Relaxed structures from a DFT study of Zn on Al's site next to interstitial H in AlN (P63mc)

They can include metastable forms and reference structures, such as a clean host or a free molecule. Learned potentials proposed many of the starting structures, and made any amorphous part.

A periodic cell (Al149HN150Zn), relaxed in r2SCAN:
301
Lattice="15.5355 0 0 -7.7677 13.4541 0 0 0 14.9367" pbc="T T T"
Al -0.007 1.796 0.002
Al 12.434 1.796 0.002
Al -1.554 4.487 0.001
Al 1.554 4.484 0
Al 10.873 4.484 0
Al -3.106 7.175 0.001
Al -0.002 7.175 0.001
Al 3.102 7.18 0.002
Al 9.325 7.18 0.002
Al -4.663 9.86 0.002
Al -1.554 9.868 0
Al 1.554 9.86 0.002
Al 4.659 9.866 0.001
Al 7.767 9.866 0.001
Al 6.213 12.558 0.001
H 6.213 1.794 1.164
N -0.003 1.796 1.904
N 3.108 1.792 1.907
N 9.319 1.792 1.907
N 12.43 1.796 1.904
N -1.554 4.486 1.902
N 1.555 4.483 1.903
N 4.663 4.485 1.907
N 7.764 4.485 1.907
N 10.872 4.483 1.903
N -3.107 7.175 1.902
N -0.002 7.175 1.902
N 3.103 7.177 1.904
N 6.213 7.175 1.902
N 9.324 7.177 1.904
N -4.661 9.863 1.904
N -1.554 9.869 1.903
N 1.552 9.863 1.904
N 4.659 9.866 1.902
N 7.768 9.866 1.902
N -6.214 12.558 1.902
N -3.109 12.56 1.907
N 0 12.56 1.907
N 3.106 12.558 1.902
N 6.213 12.558 1.902
N 6.213 1.794 2.177
Al 1.546 0.897 2.49
Al 10.881 0.897 2.49
Al 13.981 0.897 2.491
Al -0.001 3.589 2.49
Al 3.108 3.587 2.495
Al 9.319 3.587 2.495
Al 12.428 3.589 2.49
Al -1.554 6.279 2.491
Al 1.551 6.278 2.49
Al 4.656 6.284 2.49
Al 7.771 6.284 2.49
Al 10.875 6.278 2.49
Al -3.107 8.969 2.49
Al -0.002 8.969 2.49
Al 3.106 8.97 2.491
Al 6.213 8.97 2.489
Al 9.32 8.97 2.491
Al -4.664 11.654 2.49
Al -1.554 11.662 2.495
Al 1.556 11.654 2.49
Al 4.66 11.66 2.489
Al 7.766 11.66 2.489
Al 4.607 0.866 2.554
Al 7.82 0.866 2.554
Al 6.213 3.649 2.554
N 1.551 0.898 4.392
N 4.647 0.89 4.435
N 7.78 0.89 4.435
N 10.876 0.898 4.392
N 13.981 0.896 4.391
N -0.001 3.588 4.39
N 3.108 3.587 4.398
N 6.213 3.602 4.435
N 9.319 3.587 4.398
N 12.428 3.588 4.39
N -1.554 6.279 4.391
N 1.552 6.279 4.39
N 4.659 6.28 4.392
N 7.768 6.28 4.392
N 10.875 6.279 4.39
N -3.108 8.969 4.39
N -0.001 8.969 4.39
N 3.107 8.97 4.391
N 6.213 8.97 4.389
N 9.32 8.97 4.391
N -4.662 11.659 4.392
N -1.554 11.662 4.398
N 1.553 11.659 4.392
N 4.66 11.66 4.389
N 7.766 11.66 4.389
Al -0.003 1.795 4.979
Al 3.096 1.796 5
Al 6.213 1.794 5.001
Al 9.331 1.796 5
Al 12.43 1.795 4.979
Al -1.554 4.485 4.98
Al 1.55 4.486 4.98
Al 4.653 4.493 5
Al 7.774 4.493 5
Al 10.877 4.486 4.98
Al -3.107 7.175 4.98
Al -0.001 7.175 4.98
Al 3.105 7.177 4.979
Al 6.213 7.178 4.979
Al 9.322 7.177 4.979
Al -4.662 9.864 4.979
Al -1.554 9.863 4.98
Al 1.553 9.864 4.979
Al 4.66 9.867 4.979
Al 7.766 9.867 4.979
Al -3.111 12.547 5
Al 0.003 12.547 5
Al -6.217 12.556 4.979
Al 3.108 12.556 4.979
Al 6.213 12.557 4.979
N -0.003 1.795 6.878
N 3.102 1.795 6.894
N 6.213 1.794 6.896
N 9.325 1.795 6.894
N 12.429 1.795 6.878
N -1.554 4.485 6.879
N 1.549 4.487 6.878
N 4.657 4.488 6.894
N 7.77 4.488 6.894
N 10.877 4.487 6.878
N -3.107 7.175 6.879
N -0.001 7.175 6.879
N 3.105 7.177 6.878
N 6.213 7.178 6.878
N 9.322 7.177 6.878
N -4.661 9.864 6.878
N -1.554 9.863 6.878
N 1.553 9.864 6.878
N 4.66 9.867 6.879
N 7.767 9.867 6.879
N -6.217 12.556 6.878
N -3.109 12.553 6.894
N 0.001 12.553 6.894
N 3.108 12.556 6.878
N 6.213 12.557 6.879
Al 1.546 0.894 7.47
Al 4.658 0.896 7.477
Al 7.769 0.896 7.477
Al 10.881 0.894 7.47
Al 13.981 0.897 7.469
Al -0.002 3.588 7.469
Al 3.1 3.592 7.472
Al 6.213 3.59 7.477
Al 9.327 3.592 7.472
Al 12.429 3.588 7.469
Al -1.554 6.279 7.47
Al 1.552 6.28 7.469
Al 4.659 6.286 7.47
Al 7.768 6.286 7.47
Al 10.875 6.28 7.469
Al -3.108 8.968 7.469
Al 0 8.968 7.469
Al 3.107 8.97 7.469
Al 6.213 8.971 7.47
Al 9.32 8.97 7.469
Al -4.667 11.656 7.47
Al -1.554 11.653 7.472
Al 1.559 11.656 7.47
Al 4.661 11.66 7.47
Al 7.766 11.66 7.47
N 1.546 0.893 9.365
N 4.659 0.897 9.379
N 7.768 0.897 9.379
N 10.881 0.893 9.365
N 13.981 0.896 9.368
N -0.002 3.588 9.369
N 3.099 3.592 9.363
N 6.213 3.589 9.379
N 9.328 3.592 9.363
N 12.429 3.588 9.369
N -1.554 6.279 9.369
N 1.552 6.28 9.369
N 4.66 6.287 9.365
N 7.767 6.287 9.365
N 10.875 6.28 9.369
N -3.108 8.968 9.369
N 0 8.968 9.369
N 3.107 8.97 9.368
N 6.213 8.971 9.37
N 9.32 8.97 9.368
N -4.668 11.656 9.365
N -1.554 11.652 9.363
N 1.56 11.656 9.365
N 4.661 11.66 9.37
N 7.766 11.66 9.37
Al 3.094 1.798 9.944
Al 9.333 1.798 9.944
Al 4.65 4.493 9.944
Al 7.777 4.493 9.944
Al -3.11 12.545 9.944
Al 0.001 12.545 9.944
Al -0.003 1.794 9.959
Al 6.213 1.794 9.967
Al 12.43 1.794 9.959
Al -1.554 4.485 9.96
Al 1.549 4.487 9.96
Al 10.878 4.487 9.96
Al -3.108 7.175 9.96
Al -0.001 7.175 9.96
Al 3.105 7.178 9.959
Al 6.213 7.178 9.961
Al 9.322 7.178 9.959
Al -4.663 9.864 9.959
Al -1.554 9.862 9.96
Al 1.554 9.864 9.959
Al 4.66 9.867 9.96
Al 7.767 9.867 9.96
Al -6.217 12.556 9.961
Al 3.108 12.556 9.961
Al 6.213 12.557 9.96
N 3.083 1.803 11.833
N 9.344 1.803 11.833
N 4.641 4.501 11.833
N 7.786 4.501 11.833
N -3.112 12.533 11.833
N 0.003 12.533 11.833
N -0.006 1.796 11.858
N 6.213 1.794 11.889
N 12.433 1.796 11.858
N -1.554 4.486 11.859
N 1.548 4.487 11.859
N 10.879 4.487 11.859
N -3.107 7.175 11.859
N -0.002 7.175 11.859
N 3.102 7.179 11.858
N 6.213 7.176 11.861
N 9.325 7.179 11.858
N -4.662 9.861 11.858
N -1.554 9.861 11.859
N 1.554 9.861 11.858
N 4.66 9.866 11.86
N 7.767 9.866 11.86
N -6.215 12.557 11.861
N 3.106 12.557 11.861
N 6.213 12.557 11.86
Al 4.604 0.865 12.4
Al 7.823 0.865 12.4
Al -0.002 3.589 12.449
Al 3.103 3.59 12.443
Al 9.324 3.59 12.443
Al 12.429 3.589 12.449
Al 6.213 3.653 12.4
Al -1.554 6.279 12.448
Al 1.551 6.28 12.449
Al 10.876 6.28 12.449
Al -3.108 8.968 12.449
Al 0 8.968 12.449
Al -1.554 11.657 12.443
Al 1.544 0.899 12.451
Al 10.883 0.899 12.451
Al 13.981 0.897 12.45
Al 4.654 6.286 12.451
Al 7.773 6.286 12.451
Al 3.106 8.969 12.45
Al 6.213 8.97 12.45
Al 9.321 8.969 12.45
Al -4.664 11.652 12.451
Al 1.556 11.652 12.451
Al 4.66 11.66 12.45
Al 7.766 11.66 12.45
N 4.537 0.826 14.279
N 7.89 0.826 14.279
N 13.981 0.897 14.349
Zn 6.213 1.794 14.319
N -0.002 3.59 14.35
N 3.107 3.588 14.346
N 9.32 3.588 14.346
N 12.429 3.59 14.35
N 6.213 3.73 14.279
N -1.554 6.279 14.348
N 1.551 6.279 14.35
N 10.876 6.279 14.35
N -3.107 8.967 14.35
N -0.002 8.967 14.35
N 3.106 8.969 14.349
N 6.213 8.971 14.35
N 9.321 8.969 14.349
N -1.554 11.661 14.346
N 4.662 11.659 14.35
N 7.765 11.659 14.35
N 1.533 0.899 14.351
N 10.893 0.899 14.351
N 4.649 6.295 14.351
N 7.778 6.295 14.351
N -4.67 11.643 14.351
N 1.561 11.643 14.351
Al 3.098 1.789 14.933
Al 9.329 1.789 14.933
Al 4.66 4.495 14.933
Al 7.767 4.495 14.933
Al 6.213 7.176 14.935
Al -6.215 12.557 14.935
Al -3.117 12.553 14.933
Al 0.008 12.553 14.933
Al 3.106 12.557 14.935

A periodic cell (Al149HN150Zn, charge -2), relaxed in r2SCAN:
301
Lattice="15.5355 0 0 -7.7677 13.4541 0 0 0 14.9367" pbc="T T T"
Al -0.002 1.796 0.004
Al 3.107 1.793 0.003
Al 6.217 1.796 0.005
Al 9.33 1.766 -0.001
Al 12.411 1.77 0.004
Al -1.557 4.486 0.001
Al 1.55 4.484 0.004
Al 4.662 4.483 0.003
Al 7.766 4.485 0.001
Al 10.873 4.48 0.003
Al -3.104 7.179 0.003
Al 0.012 7.202 0.004
Al 6.196 7.199 0.002
Al 9.315 7.178 0.002
Al -4.662 9.867 0.001
Al -1.525 9.872 -0.001
Al 4.525 9.944 0.039
Al 7.738 9.87 0.002
Al -6.213 12.556 0.003
Al -3.108 12.554 0.005
Al 1.675 9.936 0.052
Al 3.107 12.416 0.052
H 3.106 10.763 0.612
N 0.002 1.796 1.905
N 3.105 1.795 1.903
N 6.204 1.812 1.904
N 9.317 1.805 1.903
N 12.441 1.821 1.905
N -1.555 4.485 1.901
N 1.553 4.481 1.905
N 4.66 4.483 1.904
N 7.767 4.488 1.902
N 10.873 4.49 1.904
N -0.018 7.15 1.905
N -3.113 7.174 1.904
N 3.118 7.156 1.9
N 6.22 7.168 1.906
N 9.321 7.175 1.904
N 1.525 9.726 1.918
N -4.664 9.865 1.902
N -1.566 9.864 1.903
N 7.777 9.864 1.906
N -6.213 12.558 1.904
N -3.129 12.556 1.904
N -0.101 12.615 1.857
N 6.236 12.556 1.9
N 3.214 12.651 1.918
N 4.695 9.846 1.963
Al 1.552 0.896 2.489
Al 4.664 0.895 2.485
Al 7.764 0.888 2.482
Al 10.882 0.913 2.495
Al 13.975 0.893 2.483
Al -0.003 3.589 2.489
Al 3.107 3.589 2.489
Al 6.213 3.591 2.491
Al 9.318 3.585 2.487
Al 12.43 3.594 2.489
Al -1.558 6.273 2.489
Al 1.553 6.286 2.483
Al 4.662 6.279 2.489
Al 7.767 6.277 2.489
Al 10.872 6.279 2.491
Al -3.107 8.973 2.487
Al -0.011 8.954 2.495
Al 3.1 8.971 2.499
Al 6.224 8.963 2.499
Al 9.322 8.97 2.489
Al -4.664 11.659 2.491
Al -1.548 11.667 2.482
Zn 1.564 11.654 2.508
Al 4.655 11.665 2.499
Al 7.768 11.658 2.489
N 1.553 0.897 4.391
N 4.658 0.898 4.39
N 7.763 0.903 4.393
N 10.876 0.916 4.407
N 13.983 0.9 4.391
N -0.002 3.589 4.391
N 3.106 3.587 4.391
N 6.214 3.591 4.393
N 9.319 3.593 4.392
N 12.428 3.595 4.394
N -1.56 6.274 4.394
N 1.551 6.276 4.391
N 4.663 6.274 4.394
N 7.771 6.276 4.393
N 10.873 6.279 4.394
N -3.113 8.968 4.392
N -0.016 8.958 4.407
N 3.109 8.958 4.41
N 6.228 8.961 4.406
N 9.324 8.967 4.393
N -4.664 11.658 4.393
N -1.561 11.66 4.393
N 4.671 11.663 4.41
N 7.772 11.659 4.394
N 1.55 11.662 4.548
Al -0.002 1.794 4.975
Al 3.107 1.793 4.977
Al 6.215 1.793 4.974
Al 9.318 1.792 4.977
Al 12.427 1.797 4.978
Al -1.556 4.486 4.981
Al 1.552 4.486 4.975
Al 4.66 4.484 4.978
Al 7.768 4.484 4.98
Al 10.873 4.484 4.979
Al -3.108 7.177 4.979
Al -0.004 7.174 4.978
Al 3.107 7.174 4.978
Al 6.216 7.173 4.98
Al 9.32 7.176 4.981
Al -4.661 9.865 4.98
Al -1.554 9.869 4.977
Al 1.548 9.867 4.976
Al 4.661 9.866 4.968
Al 7.77 9.865 4.98
Al -6.214 12.557 4.978
Al -3.106 12.556 4.974
Al 0.002 12.556 4.984
Al 3.103 12.56 4.976
Al 6.214 12.557 4.977
N 0.002 1.796 6.877
N 3.105 1.795 6.878
N 6.208 1.799 6.877
N 9.318 1.799 6.88
N 12.433 1.802 6.879
N -1.555 4.485 6.883
N 1.552 4.481 6.877
N 4.659 4.482 6.879
N 7.767 4.486 6.882
N 10.874 4.487 6.882
N -3.11 7.175 6.882
N -0.005 7.167 6.879
N 3.108 7.164 6.88
N 6.216 7.171 6.88
N 9.32 7.176 6.883
N 1.549 9.845 6.891
N -4.663 9.866 6.882
N -1.561 9.866 6.88
N 4.664 9.864 6.876
N 7.772 9.866 6.88
N -6.213 12.559 6.879
N -3.115 12.559 6.877
N -0.023 12.57 6.895
N 3.123 12.57 6.891
N 6.224 12.561 6.88
Al 1.552 11.66 7.422
Al 1.552 0.898 7.467
Al 4.659 0.897 7.465
Al 7.763 0.902 7.466
Al 10.876 0.901 7.463
Al 13.981 0.9 7.464
Al -0.001 3.588 7.468
Al 3.105 3.588 7.467
Al 6.213 3.588 7.468
Al 9.32 3.587 7.471
Al 12.428 3.589 7.472
Al -1.555 6.278 7.472
Al 1.55 6.277 7.464
Al 4.662 6.276 7.466
Al 7.766 6.278 7.473
Al 10.873 6.279 7.472
Al -3.108 8.97 7.471
Al -0.003 8.965 7.463
Al 3.106 8.966 7.457
Al 6.214 8.969 7.461
Al 9.32 8.97 7.473
Al -4.662 11.66 7.468
Al -1.56 11.661 7.466
Al 4.663 11.662 7.457
Al 7.77 11.66 7.466
N 1.549 11.662 9.336
N 1.552 0.898 9.367
N 4.658 0.898 9.365
N 7.765 0.908 9.362
N 10.874 0.906 9.359
N 13.982 0.904 9.36
N -0.002 3.588 9.368
N 3.105 3.588 9.367
N 6.213 3.59 9.368
N 9.32 3.591 9.37
N 12.427 3.59 9.372
N -1.557 6.278 9.372
N 1.547 6.274 9.36
N 4.665 6.275 9.362
N 7.767 6.279 9.373
N 10.873 6.279 9.372
N -3.111 8.968 9.37
N -0.008 8.964 9.359
N 3.109 8.963 9.354
N 6.218 8.967 9.358
N 9.32 8.969 9.373
N -4.664 11.659 9.368
N -1.565 11.656 9.362
N 4.667 11.661 9.354
N 7.773 11.657 9.362
Al 3.105 7.17 9.942
Al 1.552 9.87 9.933
Al 4.66 9.866 9.942
Al -0.003 12.558 9.931
Al 3.103 12.556 9.933
Al 6.217 12.56 9.942
Al -0.003 1.794 9.959
Al 3.106 1.794 9.959
Al 6.213 1.795 9.957
Al 9.323 1.793 9.959
Al 12.424 1.791 9.962
Al -1.556 4.485 9.963
Al 1.551 4.486 9.959
Al 4.66 4.486 9.959
Al 7.767 4.485 9.963
Al 10.873 4.484 9.964
Al -3.108 7.176 9.964
Al 0 7.179 9.962
Al 6.211 7.18 9.963
Al 9.319 7.176 9.965
Al -4.662 9.866 9.963
Al -1.552 9.865 9.959
Al 7.762 9.866 9.963
Al -6.216 12.556 9.959
Al -3.109 12.557 9.957
N 3.105 7.154 11.825
N 1.553 9.868 11.82
N 4.659 9.867 11.825
N -0.019 12.567 11.816
N 3.105 12.556 11.82
N 6.232 12.569 11.825
N 0.001 1.797 11.857
N 3.105 1.794 11.858
N 6.208 1.798 11.852
N 9.323 1.793 11.854
N 12.426 1.791 11.858
N -1.556 4.485 11.862
N 1.551 4.482 11.857
N 4.66 4.482 11.856
N 7.767 4.486 11.862
N 10.873 4.485 11.861
N -3.109 7.176 11.861
N 0.001 7.178 11.858
N 6.21 7.182 11.862
N 9.319 7.176 11.863
N -4.663 9.865 11.862
N -1.552 9.864 11.854
N 7.76 9.866 11.862
N -6.213 12.558 11.856
N -3.114 12.56 11.852
Al 7.766 0.894 12.441
Al 13.98 0.894 12.449
Al 1.555 6.281 12.449
Al 4.655 6.28 12.448
Al 3.104 8.957 12.415
Al -1.552 11.662 12.441
Al 1.539 11.668 12.42
Al 4.669 11.669 12.415
Al 7.763 11.663 12.448
Al 1.552 0.897 12.45
Al 4.661 0.896 12.45
Al 10.872 0.873 12.467
Al -0.002 3.588 12.452
Al 3.106 3.589 12.45
Al 6.212 3.587 12.451
Al 9.321 3.58 12.455
Al 12.425 3.581 12.455
Al -1.55 6.284 12.455
Al 7.76 6.283 12.455
Al 10.874 6.279 12.454
Al -3.101 8.973 12.455
Al 0.018 8.983 12.467
Al 6.189 8.983 12.475
Al 9.313 8.973 12.455
Al -4.661 11.661 12.451
N 1.554 0.899 14.349
N 4.657 0.898 14.349
N 7.755 0.917 14.33
N 13.992 0.909 14.347
N -0.001 3.588 14.35
N 3.106 3.585 14.349
N 6.212 3.59 14.347
N 1.547 6.263 14.347
N 4.665 6.262 14.345
N 3.11 8.878 14.261
N -4.664 11.66 14.347
N -1.578 11.66 14.329
N 1.474 11.706 14.268
N 4.74 11.703 14.261
N 7.784 11.664 14.345
N 10.873 0.864 14.352
N 9.321 3.584 14.351
N 12.426 3.583 14.35
N -1.552 6.282 14.35
N 7.76 6.284 14.352
N 10.873 6.279 14.352
N -3.105 8.971 14.351
N 0.027 8.987 14.352
N 6.175 8.992 14.368
N 9.312 8.972 14.352
Al 3.106 7.164 14.929
Al -0.02 12.568 14.933
Al 6.223 12.563 14.929

A periodic cell (Al149HN150Zn, charge +1, net moment 1 μB), relaxed in HSEsol:
301
Lattice="15.4668 0 0 -7.7334 13.3947 0 0 0 14.8366" pbc="T T T"
Al -0.007 1.793 0.003
Al 3.065 1.819 0.021
Al 9.291 1.781 0.006
Al 12.378 1.788 0.002
Al -1.552 4.466 0
Al 1.537 4.474 0.001
Al 4.618 4.499 0.004
Al 7.735 4.478 0.006
Al 10.821 4.462 -0.001
Al -3.095 7.139 0
Al -0.005 7.141 0
Al 9.283 7.148 0.002
Al 3.084 7.154 0.002
Al 6.182 7.151 -0.001
Al -4.638 9.814 0.003
Al -1.544 9.811 0.001
Al 1.551 9.811 0.002
Al 4.641 9.824 -0.001
Al 7.733 9.826 0
Al -6.186 12.503 0.004
Al -3.079 12.461 0.021
Al 0.018 12.466 0.004
Al 3.097 12.495 -0.001
Al 6.189 12.501 0
H 6.151 1.767 1.13
N 0.001 1.787 1.891
N 3.1 1.787 1.901
N 9.271 1.78 1.894
N 12.373 1.786 1.891
N -1.55 4.464 1.89
N 1.548 4.463 1.892
N 4.64 4.466 1.895
N 7.723 4.461 1.894
N 10.818 4.46 1.89
N -3.096 7.142 1.89
N -0.004 7.142 1.89
N 3.089 7.145 1.892
N 6.185 7.144 1.891
N 9.279 7.144 1.891
N -4.639 9.823 1.891
N -1.548 9.826 1.892
N 1.545 9.819 1.892
N 4.64 9.823 1.889
N 7.735 9.824 1.89
N -6.182 12.505 1.893
N -3.09 12.508 1.901
N 0.001 12.502 1.895
N 3.092 12.501 1.891
N 6.188 12.503 1.89
N 6.178 1.782 2.14
Al 1.538 0.893 2.482
Al 7.78 0.86 2.54
Al 10.832 0.89 2.476
Al 13.919 0.892 2.474
Al -0.004 3.574 2.475
Al 3.091 3.578 2.49
Al 6.181 3.629 2.54
Al 9.276 3.57 2.482
Al 12.371 3.572 2.473
Al -1.549 6.25 2.473
Al 10.825 6.249 2.473
Al 1.543 6.252 2.474
Al 4.635 6.261 2.477
Al 7.733 6.258 2.476
Al -3.094 8.926 2.475
Al -0.001 8.926 2.474
Al 3.094 8.931 2.474
Al 6.187 8.933 2.472
Al 9.279 8.93 2.474
Al -4.645 11.602 2.482
Al -1.542 11.604 2.49
Al 1.553 11.6 2.477
Al 4.642 11.608 2.472
Al 7.733 11.609 2.474
Al 4.586 0.862 2.557
N 1.547 0.895 4.369
N 4.627 0.886 4.419
N 7.74 0.887 4.409
N 10.825 0.894 4.365
N 13.92 0.893 4.362
N -0.002 3.572 4.363
N 3.094 3.571 4.377
N 6.184 3.582 4.409
N 9.275 3.57 4.372
N 12.371 3.572 4.362
N 7.733 6.25 4.365
N 10.825 6.25 4.362
N -1.549 6.25 4.362
N 1.545 6.251 4.363
N 4.638 6.251 4.367
N -3.095 8.929 4.363
N -0.001 8.929 4.363
N 3.094 8.931 4.362
N 6.187 8.931 4.361
N 9.28 8.93 4.362
N -4.638 11.609 4.369
N -1.548 11.61 4.377
N 1.545 11.608 4.367
N 4.641 11.609 4.361
N 7.735 11.61 4.363
Al -0.005 1.788 4.948
Al 12.375 1.787 4.945
Al -1.549 4.465 4.946
Al 1.54 4.468 4.948
Al 10.828 4.466 4.946
Al -3.095 7.142 4.946
Al -0.003 7.143 4.946
Al 3.09 7.147 4.945
Al 6.186 7.147 4.946
Al 9.281 7.145 4.945
Al -4.641 9.819 4.948
Al -1.547 9.816 4.948
Al 1.547 9.819 4.945
Al 4.641 9.824 4.945
Al 7.733 9.823 4.946
Al -6.189 12.501 4.95
Al 3.096 12.5 4.946
Al 6.187 12.502 4.946
Al 3.081 1.79 4.977
Al 6.186 1.786 4.979
Al 9.289 1.787 4.968
Al 4.632 4.474 4.971
Al 7.739 4.473 4.968
Al -3.097 12.49 4.977
Al 0.004 12.491 4.971
N -0.002 1.787 6.837
N 12.375 1.787 6.834
N -1.549 4.465 6.835
N 1.541 4.467 6.836
N 10.828 4.466 6.834
N -3.095 7.143 6.835
N -0.003 7.143 6.835
N 3.09 7.145 6.834
N 6.186 7.147 6.834
N 9.281 7.145 6.834
N -4.64 9.821 6.837
N -1.548 9.818 6.836
N 1.546 9.82 6.834
N 4.64 9.823 6.834
N 7.734 9.824 6.835
N -6.188 12.502 6.838
N 3.096 12.5 6.834
N 6.187 12.502 6.835
N 3.09 1.787 6.861
N 6.187 1.787 6.865
N 9.283 1.786 6.854
N 4.636 4.469 6.856
N 7.735 4.468 6.854
N -3.095 12.499 6.861
N 0.001 12.497 6.856
Al 1.537 0.89 7.422
Al 4.638 0.892 7.433
Al 7.738 0.89 7.429
Al 10.835 0.889 7.418
Al 13.919 0.892 7.418
Al -0.004 3.573 7.419
Al 3.083 3.579 7.421
Al 6.186 3.578 7.429
Al 9.287 3.576 7.42
Al 12.374 3.572 7.418
Al -1.548 6.25 7.418
Al 1.544 6.253 7.417
Al 4.638 6.263 7.417
Al 7.734 6.261 7.418
Al 10.827 6.252 7.418
Al -3.095 8.926 7.419
Al 0 8.927 7.417
Al 3.094 8.931 7.416
Al 6.187 8.933 7.418
Al 9.279 8.93 7.418
Al -4.648 11.603 7.422
Al -1.546 11.597 7.421
Al 1.556 11.602 7.417
Al 4.642 11.608 7.418
Al 7.731 11.608 7.419
N 1.54 0.89 9.31
N 4.642 0.895 9.337
N 7.737 0.89 9.328
N 10.836 0.888 9.305
N 13.921 0.892 9.308
N -0.003 3.572 9.309
N 3.083 3.578 9.304
N 6.186 3.577 9.328
N 9.286 3.576 9.305
N 12.373 3.571 9.309
N -1.549 6.25 9.308
N 1.545 6.253 9.307
N 4.639 6.264 9.303
N 7.733 6.262 9.305
N 10.825 6.251 9.309
N -3.095 8.927 9.309
N 0 8.928 9.307
N 3.095 8.931 9.305
N 6.187 8.933 9.308
N 9.279 8.931 9.308
N -4.646 11.605 9.31
N -1.547 11.597 9.304
N 1.557 11.602 9.302
N 4.643 11.608 9.308
N 7.733 11.609 9.31
Al -0.005 1.788 9.89
Al 3.076 1.796 9.868
Al 6.195 1.791 9.885
Al 9.299 1.791 9.87
Al 12.378 1.786 9.89
Al -1.549 4.466 9.891
Al 1.537 4.471 9.89
Al 4.623 4.482 9.866
Al 7.747 4.48 9.87
Al 10.831 4.468 9.891
Al -3.094 7.142 9.891
Al -0.003 7.143 9.89
Al 3.089 7.149 9.888
Al 9.282 7.148 9.89
Al 6.186 7.15 9.89
Al -4.641 9.818 9.89
Al -1.547 9.812 9.89
Al 1.549 9.817 9.888
Al 4.64 9.823 9.889
Al 7.733 9.824 9.89
Al -6.191 12.5 9.891
Al -3.094 12.483 9.868
Al 0.006 12.479 9.866
Al 3.098 12.498 9.89
Al 6.187 12.501 9.89
N 4.609 4.49 11.748
N 0.006 12.463 11.748
N -0.002 1.788 11.782
N 3.076 1.799 11.761
N 6.201 1.795 11.821
N 9.307 1.793 11.756
N 12.379 1.787 11.781
N -1.55 4.465 11.782
N 1.538 4.469 11.781
N 7.752 4.485 11.756
N 10.827 4.465 11.783
N -3.096 7.142 11.782
N -0.004 7.142 11.78
N 3.085 7.149 11.778
N 6.185 7.146 11.782
N 9.283 7.149 11.781
N -4.639 9.821 11.782
N -1.548 9.814 11.781
N 1.547 9.814 11.778
N 4.64 9.823 11.781
N 7.735 9.825 11.782
N -6.183 12.504 11.784
N -3.091 12.481 11.761
N 3.094 12.5 11.782
N 6.189 12.502 11.782
Al 4.601 0.871 12.247
Al 7.806 0.838 12.276
Al 6.175 3.663 12.276
Al 1.538 0.895 12.358
Al 10.841 0.89 12.361
Al 13.921 0.892 12.362
Al -0.006 3.575 12.363
Al 3.083 3.585 12.354
Al 9.282 3.574 12.356
Al 12.373 3.572 12.363
Al -1.549 6.25 12.362
Al 1.542 6.255 12.362
Al 4.629 6.269 12.361
Al 7.738 6.266 12.361
Al 10.826 6.251 12.363
Al -3.094 8.924 12.363
Al 0.001 8.924 12.362
Al 3.094 8.931 12.363
Al 6.187 8.934 12.363
Al 9.28 8.932 12.362
Al -4.643 11.601 12.358
Al -1.541 11.594 12.354
Al 1.557 11.591 12.361
Al 4.643 11.607 12.363
Al 7.733 11.609 12.364
Zn 6.264 1.831 14.138
N 4.523 0.826 14.173
N 7.838 0.799 14.17
N 6.157 3.71 14.17
N 1.549 0.897 14.253
N 10.835 0.89 14.254
N 13.923 0.893 14.254
N -0.003 3.573 14.255
N 3.09 3.581 14.25
N 9.264 3.563 14.252
N 12.368 3.571 14.255
N -1.55 6.249 14.253
N 10.823 6.248 14.255
N 1.543 6.254 14.254
N 4.627 6.273 14.253
N 7.734 6.26 14.254
N -3.094 8.927 14.255
N 0 8.926 14.254
N 3.095 8.931 14.253
N 6.189 8.934 14.254
N 9.281 8.934 14.254
N -4.636 11.609 14.253
N -1.541 11.602 14.25
N 1.559 11.587 14.253
N 4.645 11.609 14.254
N 7.739 11.612 14.255
